Relaxed structures: amorphous SiO2/HfO2 with an oxide layer of 75% Ti and 25% U

Each slab has the added oxide between SiO2 below and HfO2 above. Learned potentials melted, quenched and relaxed it. DFT then relaxed only its middle, for up to 12 steps.

A slab (Hf24O114Si24Ti6U2), relaxed in r2SCAN:
170
Lattice="10.5 0 0 0 10.5 0 0 0 29" pbc="T T F"
O 4.682 3.587 5.079
O 3.889 1.062 5.163
O 7.399 4.626 5.191
O 5.248 6.187 5.157
O 4.439 8.883 5.253
O 2.062 2.992 5.516
O 0.279 1.008 5.596
Si 5.783 4.693 5.574
Si 3.622 2.554 5.802
O 9.86 3.636 5.767
O 9.553 6.292 5.925
O 8.658 9.953 5.852
Si 5.192 7.603 5.951
Si 4.602 10.347 5.961
O 6.201 0.14 6.128
Si 0.587 2.57 6.088
Si 8.778 4.847 6.092
O 6.732 8.081 6.228
O 0.325 8.695 6.363
Si 10.162 10.208 6.393
Si 7.301 9.563 6.631
Si 10.303 7.266 7.017
O 5.727 4.439 7.167
O 4.367 7.405 7.322
O 3.867 2.398 7.422
O 4.069 10.345 7.506
O 8.222 4.952 7.638
O 1.017 6.368 7.633
O 0.714 2.523 7.704
O 10.142 0.188 7.947
O 7.586 9.566 8.233
Si 6.739 4.906 8.325
O 9.318 7.638 8.261
Si 4.22 1.172 8.448
Si 10.347 1.604 8.715
Si 4.479 6.776 8.795
O 8.832 2.13 8.99
O 5.937 6.102 8.955
O 3.17 5.904 9.086
Si 1.614 6.373 9.123
O 5.638 1.238 9.19
Si 8.482 8.657 9.25
O 6.856 3.807 9.506
O 3.14 0.839 9.636
O 1.487 7.854 9.81
O 0.802 5.301 10.012
O 4.749 7.863 10.001
O 0.684 1.807 10.053
Si 7.925 2.792 10.146
O 7.55 7.685 10.165
O 9.259 9.682 10.272
Si 5.957 0.753 10.724
Si 6.129 8.12 10.862
O 6.325 9.717 10.868
O 7.196 1.701 11.108
Si 3.183 0.427 11.223
O 8.892 3.599 11.151
Si 1.642 8.195 11.409
O 2.827 9.339 11.518
Si 0.827 2.08 11.634
Si 0.809 5.307 11.632
O 4.667 0.902 11.686
Si 9.67 10.011 11.833
O 1.026 3.695 12.02
O 1.766 6.633 12.043
O 2.204 1.372 12.086
O 0.363 8.924 12.09
O 10.145 1.061 12.175
O 9.859 5.706 12.252
O 6.032 7.463 12.348
Si 8.779 4.504 12.479
O 7.248 5.02 12.682
O 8.401 9.79 12.803
O 9.221 3.727 13.802
O 5.62 9.772 13.971
U 6.484 6.31 14.086
Ti 7.414 10.194 14.286
O 7.409 1.537 14.614
O 4.58 5.781 14.572
O 8.26 6.592 14.813
O 1.237 2.769 15.08
Ti 10.198 3.699 15.314
O 8.283 9.226 15.463
Ti 4.715 9.852 15.505
O 3.543 0.72 15.606
O 0.231 8.126 15.554
O 5.941 7.518 15.662
O 6.788 4.178 15.827
O 3.38 8.389 15.818
Ti 4.222 6.758 16.117
Ti 2.49 2.139 16.222
O 9.284 2.462 16.255
O 6.12 0.035 16.41
U 7.251 2.42 16.428
O 10.015 5.136 16.383
Hf 8.972 7.666 16.463
O 3.323 3.609 16.604
Ti 1.559 7.843 16.643
O 2.518 6.191 16.718
O 7.829 1.228 17.907
O 1.881 1.466 17.872
O 4.879 6.202 17.854
O 0.234 7.1 17.875
O 8.167 6.325 18.064
O 8.046 8.848 18.077
O 1.696 9.054 18.056
O 5.049 3.726 18.345
O 8.15 3.754 18.282
Hf 3.165 4.795 18.29
O 4.695 9.001 18.293
O 4.756 1.014 18.364
O 1.216 4.109 18.395
Hf 9.92 5.102 18.485
Hf 6.469 10.217 18.525
Hf 6.543 5.073 18.672
Hf 3.085 10.441 18.719
O 2.852 6.561 19.501
O 10.089 1.344 19.693
Hf 1.214 2.461 19.733
Hf 1.052 7.835 19.747
Hf 8.38 2.306 19.823
Hf 4.608 7.625 19.762
Hf 8.272 7.74 19.782
Hf 4.843 2.384 19.867
O 6.612 1.212 20.039
O 9.958 6.438 20.043
O 6.393 6.543 19.988
O 3.13 3.802 20.132
O 2.933 1.268 20.192
O 9.93 3.804 20.212
O 6.518 9.034 20.224
O 9.961 8.977 20.237
O 6.547 3.818 20.303
O 2.975 9.032 20.274
O 1.241 2.649 21.9
O 4.739 2.649 21.9
O 8.235 2.651 21.903
O 1.25 7.899 21.896
O 4.751 7.899 21.901
O 8.246 7.901 21.897
O 1.244 5.178 22.094
O 4.746 5.178 22.096
O 8.245 5.179 22.095
O 1.243 10.428 22.09
O 4.744 10.427 22.097
O 8.243 10.431 22.094
Hf 2.994 4.065 22.381
Hf 6.493 4.064 22.384
Hf 9.993 4.065 22.383
Hf 2.993 9.315 22.38
Hf 6.494 9.314 22.383
Hf 9.993 9.316 22.376
Hf 1.241 1.4 23.483
Hf 4.74 1.402 23.486
Hf 8.24 1.401 23.487
Hf 1.247 6.652 23.482
Hf 4.748 6.652 23.487
Hf 8.247 6.652 23.484
O 9.996 7.948 23.849
O 2.988 0.257 23.906
O 6.492 0.254 23.911
O 9.993 0.253 23.907
O 2.989 2.699 23.858
O 6.484 2.696 23.861
O 9.986 2.696 23.857
O 2.996 5.508 23.906
O 6.498 5.504 23.912
O 9.997 5.506 23.91
O 6.499 7.948 23.859
O 2.998 7.95 23.858

A slab (Hf24O114Si24Ti6U2), relaxed in r2SCAN:
170
Lattice="10.5 0 0 0 10.5 0 0 0 29" pbc="T T F"
O 6.337 0.711 5.122
O 6.951 3.549 5.052
O 4.456 2.57 5.423
O 8.089 6.135 5.378
O 9.718 8.455 5.435
Si 6.037 2.273 5.564
O 7.079 8.586 5.604
O 1.895 8.942 5.587
O 0.237 0.528 5.729
Si 7.242 4.876 6.025
Si 8.378 7.651 5.97
Si 0.393 9.435 6.028
Si 6.135 9.835 6.044
O 2.039 2.406 6.059
O 3.613 6.975 6.114
O 4.548 9.423 6.094
O 5.799 5.492 6.418
Si 3.227 8.515 6.441
Si 0.662 1.818 6.635
O 9.952 2.892 6.55
Si 3.451 2.865 6.679
O 3.433 4.455 6.961
Si 4.321 5.8 6.984
O 6.229 2.314 7.162
O 8.01 4.345 7.369
O 6.647 10.227 7.541
O 8.595 7.397 7.558
O 0.296 9.447 7.641
Si 8.977 3.139 7.833
O 2.76 8.645 8.015
O 3.767 2.085 8.096
Si 6.831 1.205 8.162
O 0.946 1.65 8.246
O 8.358 1.677 8.264
O 4.397 6.359 8.481
Si 1.286 8.733 8.703
O 0.512 7.299 8.88
Si 9.346 7.4 8.991
O 9.547 3.649 9.257
O 5.988 1.4 9.5
Si 4.657 2.331 9.464
O 5.112 3.902 9.534
Si 0.793 1.015 9.73
Si 4.21 5.262 9.739
O 2.72 4.592 9.844
O 8.888 6.123 9.842
O 8.947 8.747 9.787
O 1.465 9.98 9.774
O 9.843 0.674 10.37
Si 9.445 4.736 10.457
O 1.344 2.277 10.604
O 3.902 1.798 10.796
Si 1.721 3.839 10.895
O 0.464 4.837 10.974
Si 9.301 9.772 10.992
O 4.599 6.049 11.092
O 8.567 4.447 11.787
O 7.984 10.129 11.813
O 5.487 0.079 12.034
O 10.38 9.087 11.976
Si 4.042 0.768 12.062
O 2.937 10.101 12.08
O 2.365 3.859 12.371
Si 5.066 5.835 12.644
O 6.612 6.284 12.82
Si 6.806 10.263 12.87
O 5.043 4.243 13.007
Hf 1.423 9.449 13.095
Ti 8.081 5.362 13.311
O 3.878 1.625 13.435
Ti 3.567 3.394 13.589
O 4.068 6.576 13.677
O 6.659 8.903 13.736
O 7.09 0.914 13.985
O 9.245 6.527 14.143
O 0.967 0.421 14.179
O 1.84 7.968 14.411
O 7.677 4.185 14.629
O 2.807 4.002 15.134
Si 6.269 8.642 15.278
O 10.303 3.772 15.362
O 4.676 8.676 15.498
Si 7.426 0.917 15.563
U 3.197 7.147 15.571
O 9.699 9.062 15.61
O 9.021 1.354 15.701
O 7.038 7.343 15.841
Ti 8.613 3.379 15.948
Hf 0.462 0.499 16.103
U 9.314 7.312 16.106
Ti 1.367 4.008 16.218
O 6.91 9.946 16.165
O 6.802 2.205 16.304
O 1.419 5.934 16.421
O 4.379 6.114 16.461
O 1.803 9.593 16.652
O 1.373 2.187 16.795
O 8.702 5.669 16.751
O 8.474 3.504 17.789
O 8.163 7.926 18.036
O -0.001 0.111 18.077
O 2.854 4.133 18.102
O 0.228 7.611 18.114
O 2.79 7.662 18.089
O 0.473 4.196 18.214
O 5.872 4.279 18.182
Hf 6.783 6.138 18.182
O 5.63 7.814 18.211
O 5.443 0.689 18.278
O 7.985 0.679 18.257
Hf 6.818 2.358 18.463
Ti 1.629 9.441 18.467
Hf 6.81 9.549 18.547
O 2.412 0.788 18.605
Hf 1.62 5.981 18.557
Ti 1.786 2.567 18.73
O 8.306 5.826 19.5
Hf 9.462 4.1 19.609
Hf 4.347 4.257 19.632
Hf 9.417 0.611 19.702
Hf 4.207 7.703 19.675
Hf 9.465 7.717 19.693
Hf 4.097 0.696 19.755
O 3.053 9.377 19.846
O 3.117 5.929 19.94
O 0.38 2.364 20.026
O 8.3 2.462 20.001
O 3.119 2.595 20.034
O 5.65 6.011 20.035
O 8.26 9.413 20.028
O 5.577 2.495 20.128
O 0.302 5.958 20.146
O 0.354 9.349 20.144
O 5.555 9.457 20.178
O 4.455 0.691 21.803
O 9.707 0.691 21.796
O 4.456 4.19 21.804
O 9.707 4.191 21.798
O 4.457 7.69 21.803
O 9.707 7.69 21.798
O 1.734 0.686 21.998
O 6.982 0.686 21.999
O 1.734 4.186 21.997
O 6.983 4.187 21.998
O 1.735 7.686 21.995
O 6.984 7.685 21.999
Hf 0.621 2.436 22.281
Hf 5.87 2.436 22.287
Hf 0.621 5.936 22.281
Hf 5.87 5.936 22.287
Hf 0.622 9.436 22.282
Hf 5.871 9.435 22.288
Hf 3.207 0.684 23.388
Hf 8.459 0.685 23.382
Hf 3.206 4.185 23.387
Hf 8.458 4.185 23.383
Hf 3.206 7.684 23.386
Hf 8.459 7.684 23.385
O 2.061 2.437 23.809
O 4.503 2.438 23.761
O 7.314 2.436 23.809
O 9.754 2.437 23.753
O 2.061 5.935 23.808
O 4.502 5.939 23.761
O 7.313 5.935 23.812
O 9.755 5.938 23.755
O 2.062 9.435 23.81
O 4.502 9.438 23.759
O 7.314 9.435 23.81
O 9.754 9.439 23.755

A slab (Hf24O114Si24Ti6U2), relaxed in r2SCAN:
170
Lattice="10.5 0 0 0 10.5 0 0 0 29" pbc="T T F"
O 7.549 8.555 5.009
O 10.416 8.448 5.146
O 9.002 6.321 5.191
O 5.518 10.246 5.354
O 6.22 2.295 5.541
Si 8.935 7.883 5.551
O 3.552 1.296 5.651
O 8.865 1.651 5.734
O 2.024 6.709 5.803
O 2.268 9.375 5.763
O 0.997 1.225 5.879
O 0.493 4.634 5.949
Si 5.123 1.172 6.031
O 8.237 4.099 6
Si 1.264 8.144 6.05
Si 6.49 9.203 6.088
Si 9.44 5.14 6.219
Si 2.34 0.419 6.285
Si 7.66 2.62 6.253
Si 10.136 1.412 6.704
Si 1.809 5.321 6.67
O 5.609 8.139 6.944
O 3.163 4.462 6.972
O 7.305 10.165 7.136
O 8.773 8.165 7.159
O 9.89 0.076 7.582
O 0.75 8.021 7.599
O 5.156 1.197 7.669
O 10.246 2.674 7.733
O 9.471 5.821 7.697
O 2.434 0.303 7.895
O 7.465 2.416 7.857
Si 8.641 9.618 7.861
O 1.423 5.681 8.223
O 5.323 3.706 8.369
Si 4.047 4.688 8.364
O 4.529 6.225 8.375
Si 0.167 6.698 8.395
Si 5.025 7.752 8.42
Si 6.013 2.256 8.566
O 3.753 8.69 8.836
Si 2.962 10.029 9.209
Si 10.319 2.768 9.344
O 8.667 9.315 9.446
O 5.958 7.834 9.733
O 1.379 2.725 9.825
O 3.345 4.44 9.769
O 10.097 7.104 9.836
O 9.704 4.186 9.871
O 3.894 0.466 10.145
O 6.065 1.898 10.126
O 1.713 9.601 10.131
O 9.554 1.604 10.201
Si 9.172 8.235 10.563
Si 2.264 3.769 10.711
Si 5.253 0.766 10.964
O 6.265 10.031 11.045
Si 6.362 8.42 11.198
O 1.271 4.902 11.322
Si 10.186 4.569 11.38
O 7.844 7.8 11.354
Si 9.74 1.625 11.832
O 10.101 8.797 11.751
Ti 1.178 9.597 11.843
O 3.026 3.027 11.899
O 0.554 0.764 12.236
O 9.328 5.609 12.225
O 10.001 3.181 12.251
O 4.827 1.236 12.456
O 5.627 8.149 12.628
O 8.429 1.14 12.663
Si 3.714 2.244 13.113
O 2.253 8.763 13.064
O 2.541 1.457 13.908
Ti 9.047 4.967 13.95
O 4.519 3.227 14.105
O 7.958 3.351 14.396
Ti 5.91 8.78 14.368
O 7.468 9.998 14.641
U 8.063 1.377 14.727
O 10.265 1.661 14.696
O 0.058 4.498 14.791
O 8.562 6.407 14.787
Ti 1.935 8.471 14.848
Si 1.331 1.172 14.939
O 0.499 7.506 15.049
O 4.667 9.929 15.048
O 1.343 10.113 15.344
O 5.569 7.472 15.438
O 6.223 1.633 15.735
U 5.184 3.575 16.084
O 3.769 4.985 16.15
O 1.551 2.087 16.256
O 6.355 5.144 16.348
Ti 9.696 6.93 16.27
O 2.942 7.909 16.35
Hf 10.312 3.344 16.406
Ti 4.913 0.262 16.683
O 4.042 2.13 16.849
O 8.708 2.178 16.768
O 8.627 8.156 16.86
O 9.255 5.149 16.978
Hf 4.503 6.665 17
O 6.169 9.992 17.608
O 3.387 10.419 17.747
O 0.615 7.411 17.907
O 0.856 3.333 18.139
O 6.339 3.325 18.088
O 6.304 7.065 18.114
Hf 7.548 5.245 18.181
Hf 2.133 8.775 18.207
O 0.961 0.023 18.295
Hf 2.267 1.684 18.254
O 8.552 0.059 18.548
Hf 7.7 8.695 18.647
O 4.532 5.271 18.73
Hf 7.807 1.906 18.815
O 3.761 7.72 18.783
O 8.675 3.807 19.094
O 8.621 6.634 19.117
O 3.59 2.552 19.409
Hf 5.16 3.539 19.842
Hf 10.431 7.084 19.828
Hf 10.216 0.017 19.883
Hf 10.474 3.435 19.94
Hf 5.254 6.951 19.916
O 9.243 8.769 20.077
O 1.224 1.745 20.233
O 9.228 1.753 20.228
O 1.342 8.681 20.184
O 6.447 1.965 20.262
O 0.815 5.277 20.302
O 6.472 5.264 20.302
O 6.458 8.528 20.271
O 0.008 0.004 21.975
O 5.257 0.005 21.984
O 0.004 3.512 21.976
O 5.252 3.509 21.986
O 0.005 7.004 21.975
O 5.253 7.005 21.985
O 2.534 0.001 22.174
O 7.782 0.003 22.176
O 2.532 3.5 22.177
O 7.779 3.504 22.181
O 2.532 7 22.18
O 7.781 7.003 22.181
Hf 1.422 1.749 22.459
Hf 6.669 1.753 22.469
Hf 1.418 5.251 22.462
Hf 6.667 5.254 22.471
Hf 1.421 8.749 22.46
Hf 6.67 8.754 22.469
Hf 4.004 -0.001 23.567
Hf 9.258 0.002 23.561
Hf 4.003 3.499 23.57
Hf 9.257 3.503 23.563
Hf 4.004 6.999 23.57
Hf 9.258 7.001 23.564
O 0.052 1.755 23.929
O 5.3 1.753 23.941
O 0.05 5.256 23.937
O 5.297 5.254 23.944
O 0.052 8.752 23.932
O 5.299 8.752 23.941
O 2.857 1.748 23.991
O 8.112 1.752 23.991
O 2.857 5.248 23.992
O 8.11 5.253 23.994
O 2.857 8.751 23.991
O 8.111 8.755 23.992

A slab (Hf24O114Si24Ti6U2), relaxed in r2SCAN:
170
Lattice="10.5 0 0 0 10.5 0 0 0 29" pbc="T T F"
O 5.884 4.93 5.091
O 6.747 2.186 5.178
O 7.482 9.965 5.244
O 4.007 6.961 5.376
O 6.456 7.503 5.389
O 4.28 2.982 5.54
O 2.08 8.963 5.584
O 2.395 1.121 5.66
Si 5.82 3.424 5.747
O 1.711 3.65 5.744
O 1.597 6.34 5.713
Si 5.43 6.338 5.819
Si 7.099 0.85 6.044
Si 2.645 7.499 6.065
O 8.898 7.745 6.102
Si 7.484 8.54 6.055
Si 2.865 2.581 6.18
O 9.919 5.189 6.163
Si 1.023 4.974 6.355
Si 1.762 10.338 6.414
O 0.201 0.15 6.744
O 5.765 0.5 6.944
Si 9.241 6.435 6.992
O 8.332 1.097 7.064
O 6.34 3.605 7.288
O 5.428 6.012 7.434
O 7.07 8.876 7.603
O 7.943 5.783 7.684
O 2.886 7.628 7.67
O 3.097 2.569 7.78
Si 9.657 0.679 7.874
O 2.472 10.2 7.858
O 1.308 4.886 7.957
Si 6.574 5.019 8.071
O 10.321 6.966 8.114
Si 6.027 9.979 8.194
Si 3.154 8.936 8.592
O 10.076 2.051 8.668
O 4.735 9.194 8.722
O 9.435 9.836 8.687
Si 2.471 3.866 8.772
O 6.874 10.372 9.53
O 3.57 4.849 9.567
O 6.561 4.857 9.649
Si 9.698 7.066 9.685
Si 8.359 9.781 9.889
O 1.931 3.014 10.012
O 9.089 5.62 10.138
O 2.611 8.834 10.074
O 8.512 8.17 10.199
Si 9.442 2.001 10.277
O 8.246 3.073 10.31
Si 7.893 4.613 10.548
O 0.471 7.397 10.557
O 8.928 0.523 10.789
Si 3.85 5.432 11.097
O 1.848 0.619 11.169
O 5.106 6.523 11.297
Si 1.56 2.208 11.361
O 10.465 2.439 11.419
Si 2.564 9.706 11.431
O 2.529 6.214 11.601
Si 1.31 7.211 11.91
O 4.07 9.957 11.945
O 7.427 4.955 12.064
O 4.285 4.386 12.252
O 1.757 8.696 12.414
O 2.194 2.766 12.7
O 6.229 8.607 12.823
U 6.451 6.555 12.904
O 0.353 6.544 13.011
Si 4.949 9.562 13.24
O 8.329 6.886 13.734
Ti 3.546 3.472 13.762
O 5.428 0.432 13.933
O 4.064 8.579 14.192
Si 9.891 6.878 14.252
O 5.24 3.321 14.602
O 5.824 6.051 14.704
O 10.256 8.283 14.93
O 3.154 1.742 15.002
O 3.084 4.642 14.981
O 10.188 5.755 15.371
O 0.012 0.714 15.506
O 7.221 1.619 15.551
U 5.228 1.483 15.76
O 9.322 3.21 15.881
Ti 3.661 8.658 15.981
Ti 1.681 1.294 16.115
Hf 4.755 4.992 16.155
O 2.118 9.729 16.238
Ti 8.86 1.485 16.323
O 4.862 9.96 16.293
O 3.6 6.829 16.421
O 1.277 3.006 16.64
Ti 10.31 4.472 16.6
Hf 10.402 9.263 16.585
O 8.509 10.039 16.684
O 4.91 3.074 17.036
O 3.047 1.361 17.659
O 6.206 5.48 17.749
O 0.668 0.595 17.917
O 9.113 5.053 17.916
O 9.296 7.965 17.859
O 6.223 0.851 17.985
O 8.694 1.544 18.137
O 3.689 4.941 18.07
O 1.169 5.01 18.114
O 1.201 8.359 18.119
O 3.714 8.516 18.193
Hf 2.546 3.273 18.339
O 6.703 8.455 18.279
Hf 7.816 6.641 18.433
Ti 7.647 10.197 18.385
Hf 2.651 6.698 18.45
Hf 2.463 10.114 18.568
Hf 10.168 1.382 19.642
Hf 5.298 4.848 19.575
O 9.156 10.018 19.642
Hf 5.359 1.511 19.692
O 4.033 3.065 19.71
Hf 10.284 4.835 19.709
Hf 10.354 8.267 19.694
Hf 5.204 8.517 19.665
O 4.106 6.668 19.829
O 4.059 10.345 19.823
O 1.333 2.968 19.896
O 9.36 3.16 20.001
O 9.195 6.584 20.004
O 6.496 3.202 20.101
O 6.603 6.536 20.101
O 1.325 6.672 20.1
O 1.24 10.066 20.167
O 6.583 10.181 20.159
O 0.171 1.385 21.77
O 5.423 1.383 21.772
O 0.168 4.873 21.78
O 5.418 4.872 21.774
O 0.17 8.371 21.769
O 5.421 8.373 21.767
O 2.696 1.376 21.961
O 7.946 1.379 21.968
O 2.692 4.872 21.974
O 7.943 4.876 21.977
O 2.692 8.369 21.958
O 7.943 8.377 21.965
Hf 1.58 10.123 22.247
Hf 1.576 3.123 22.26
Hf 6.828 3.127 22.262
Hf 1.575 6.62 22.259
Hf 6.828 6.625 22.256
Hf 6.83 10.127 22.255
Hf 4.161 8.37 23.346
Hf 4.162 1.372 23.351
Hf 9.415 1.377 23.355
Hf 4.163 4.87 23.357
Hf 9.412 4.875 23.363
Hf 9.412 8.376 23.352
O 0.204 3.122 23.733
O 5.452 3.124 23.731
O 0.202 6.627 23.731
O 5.452 6.624 23.723
O 0.203 10.127 23.714
O 5.451 10.124 23.719
O 3.012 3.118 23.786
O 8.264 3.125 23.79
O 3.013 6.625 23.782
O 8.262 6.631 23.785
O 3.013 10.12 23.772
O 8.265 10.126 23.783

A slab (Hf24O114Si24Ti6U2), relaxed in r2SCAN:
170
Lattice="10.5 0 0 0 10.5 0 0 0 29" pbc="T T F"
O 0.84 8.941 5.035
O 9.098 7.178 5.277
O 3.725 9.862 5.298
O 5.346 7.885 5.354
O 8.989 4.465 5.54
O 6.382 10.398 5.489
O 1.665 0.791 5.602
O 8.192 1.866 5.694
O 4.191 5.452 5.73
Si 2.143 9.735 5.739
O 2.261 3.598 5.766
O 6.791 5.821 5.755
Si 9.937 8.491 5.814
Si 5.168 9.394 5.922
O 8.937 9.77 5.904
Si 8.383 5.905 6.024
Si 7.77 0.373 6.203
Si 5.375 6.476 6.152
Si 1.586 2.216 6.364
Si 9.028 3.075 6.391
O 0.037 2.566 6.57
Si 2.922 4.879 6.558
O 1.899 6.135 6.797
O 2.336 8.826 7.1
O 10.449 7.977 7.268
O 8.534 5.994 7.649
Si 1.474 7.513 7.577
O 5.347 9.317 7.55
O 5.153 6.781 7.75
O 7.542 0.557 7.798
O 2.355 1.893 7.75
O 8.458 3.424 7.889
O 3.437 4.273 7.989
Si 5.214 8.133 8.665
Si 2.932 2.97 8.804
Si 8.52 4.809 8.759
O 1.727 7.289 9.151
Si 8.118 0.808 9.305
O 4.268 2.228 9.429
O 7.084 4.932 9.541
O 6.537 7.91 9.531
O 9.759 0.966 9.605
O 3.968 8.509 9.631
O 7.04 1.885 9.895
O 1.901 3.449 9.938
O 9.677 4.863 9.863
O 1.463 9.739 9.914
Si 2.404 8.403 10.133
O 7.873 9.985 10.167
Si 5.513 2.107 10.455
Si 0.414 0.274 10.619
Si 7.387 8.59 10.68
Si 6.591 4.756 11.084
O 1.396 1.36 11.332
O 5.562 3.509 11.258
O 8.52 7.644 11.268
O 5.19 0.81 11.416
Si 1.486 2.976 11.44
Si 9.504 4.586 11.468
O 5.907 6.082 11.695
O 2.448 7.942 11.671
O 10.465 3.372 11.83
O 10.122 9.995 11.804
O 7.962 4.306 11.86
O 6.428 8.937 11.981
O 9.938 5.88 12.314
O 2.485 3.66 12.499
Si 5.581 10.263 12.557
Si 8.905 7.04 12.738
O 4.411 9.293 13.194
Hf 5.716 7.286 13.287
Si 10.337 9.587 13.36
Ti 2.539 8.047 13.537
O 7.584 6.793 13.623
O 9.778 8.06 13.65
O 1.399 9.49 13.708
O 6.376 0.397 13.796
O 4.076 6.341 13.785
Ti 3.014 4.695 13.959
O 1.59 6.596 14.011
O 9.407 0.009 14.27
O 9.437 5.322 14.834
O 3.927 3.508 14.886
O 8.471 2.723 15.149
Hf 7.935 0.872 15.209
O 1.706 4.345 15.22
O 5.842 8.398 15.331
O 3.21 8.591 15.324
U 4.606 9.91 15.586
U 0.161 6.286 15.667
O 3.474 0.971 15.849
Ti 2.488 2.792 16.059
O 0.918 1.815 16.343
O 6.23 0.689 16.356
O 0.985 7.716 16.445
Ti 9.455 2.861 16.663
O 0.024 4.397 16.909
O 9.062 1.032 16.971
O 2.659 3.243 17.8
O 8.005 3.292 17.923
O 4.718 9.589 17.884
Hf 0.582 0.676 18.128
O 4.82 6.109 18.056
O 7.298 6.237 18.089
O 10.018 6.45 18.065
O 10.03 9.369 18.065
O 1.942 9.582 18.11
O 5.269 2.667 18.201
O 7.223 9.522 18.229
O 1.908 6.124 18.288
Hf 6.024 0.771 18.41
Hf 5.979 7.847 18.441
Hf 6.106 4.496 18.487
O 0.074 2.703 18.584
Ti 0.732 4.613 18.647
Ti 0.705 7.938 18.579
Hf 3.525 2.68 19.581
Hf 3.417 6.131 19.598
Hf 8.654 6.252 19.61
Hf 8.682 9.605 19.608
Hf 3.298 9.675 19.56
Hf 8.864 2.686 19.692
O 4.538 0.825 19.786
O 9.791 0.781 19.775
O 2.035 1.021 19.833
O 4.511 7.937 19.817
O 4.6 4.432 19.907
O 9.858 4.605 19.914
O 7.318 1.079 19.956
O 9.85 7.919 20.016
O 2.059 4.329 20.078
O 7.301 4.454 20.096
O 7.236 7.854 20.09
O 1.981 7.955 20.059
O 3.159 2.686 21.734
O 8.408 2.697 21.725
O 3.161 6.192 21.732
O 8.411 6.183 21.725
O 3.157 9.688 21.733
O 8.405 9.685 21.724
O 0.633 2.69 21.92
O 5.881 2.69 21.92
O 0.636 6.191 21.924
O 5.884 6.189 21.918
O 0.631 9.69 21.919
O 5.88 9.69 21.921
Hf 1.751 0.94 22.215
Hf 6.997 0.94 22.208
Hf 1.753 4.44 22.216
Hf 7.004 4.439 22.211
Hf 1.752 7.941 22.218
Hf 7 7.94 22.207
Hf 4.419 2.688 23.316
Hf 9.666 2.689 23.309
Hf 4.421 6.188 23.314
Hf 9.665 6.187 23.311
Hf 4.415 9.688 23.316
Hf 9.664 9.688 23.308
O 0.314 0.939 23.737
O 3.124 0.938 23.687
O 5.567 0.939 23.74
O 8.374 0.941 23.673
O 0.318 4.437 23.739
O 3.13 4.441 23.686
O 5.572 4.439 23.738
O 8.377 4.441 23.686
O 0.316 7.941 23.741
O 3.127 7.941 23.689
O 5.57 7.938 23.737
O 8.375 7.937 23.677
